Relaxed crystal structures

TiCo2Ni (Cmcm), relaxed in r2SCAN:
{"group": "Cmcm", "cell": {"a": 4.9, "b": 9.088, "c": 4.208}, "sites": [["Ti", "4c", 0, 0.314, 0.25], ["Ni", "4c", 0, 0.8395, 0.25], ["Co", "8g", 0.2568, 0.0725, 0.25]]}

Ni3Be (P4/mmm), relaxed in r2SCAN:
{"group": "P4/mmm", "cell": {"a": 2.487, "c": 6.211}, "sites": [["Be", "1a", 0, 0, 0], ["Ni", "2h", 0.5, 0.5, 0.2221], ["Ni", "1b", 0, 0, 0.5]]}

Ni3Be (P4/mmm), no spin, relaxed in r2SCAN:
{"group": "P4/mmm", "cell": {"a": 2.478, "c": 6.208}, "sites": [["Be", "1a", 0, 0, 0], ["Ni", "2h", 0.5, 0.5, 0.2195], ["Ni", "1b", 0, 0, 0.5]]}

Co2Ni2Be (I4/mmm), relaxed in r2SCAN:
{"group": "I4/mmm", "cell": {"a": 2.504, "c": 15.814}, "sites": [["Be", "2a", 0, 0, 0], ["Ni", "4e", 0, 0, 0.4138], ["Co", "4e", 0, 0, 0.1962]]}

Fe2Ni3Be (P4/mmm), relaxed in r2SCAN:
{"group": "P4/mmm", "cell": {"a": 2.515, "c": 9.807}, "sites": [["Be", "1a", 0, 0, 0], ["Ni", "2h", 0.5, 0.5, 0.1385], ["Fe", "2g", 0, 0, 0.3202], ["Ni", "1d", 0.5, 0.5, 0.5]]}

Ni3Be (P4/mmm), relaxed in r2SCAN:
{"group": "P4/mmm", "cell": {"a": 2.507, "c": 12.202}, "sites": [["Ni", "1a", 0, 0, 0], ["Be", "2h", 0.5, 0.5, 0.1112], ["Ni", "2g", 0, 0, 0.2205], ["Ni", "2h", 0.5, 0.5, 0.3622], ["Ni", "1b", 0, 0, 0.5]]}

Ni2CoAl (P4/mmm), relaxed in r2SCAN:
{"group": "P4/mmm", "cell": {"a": 3.607, "c": 3.448}, "sites": [["Al", "1a", 0, 0, 0], ["Co", "1c", 0.5, 0.5, 0], ["Ni", "2e", 0, 0.5, 0.5]]}
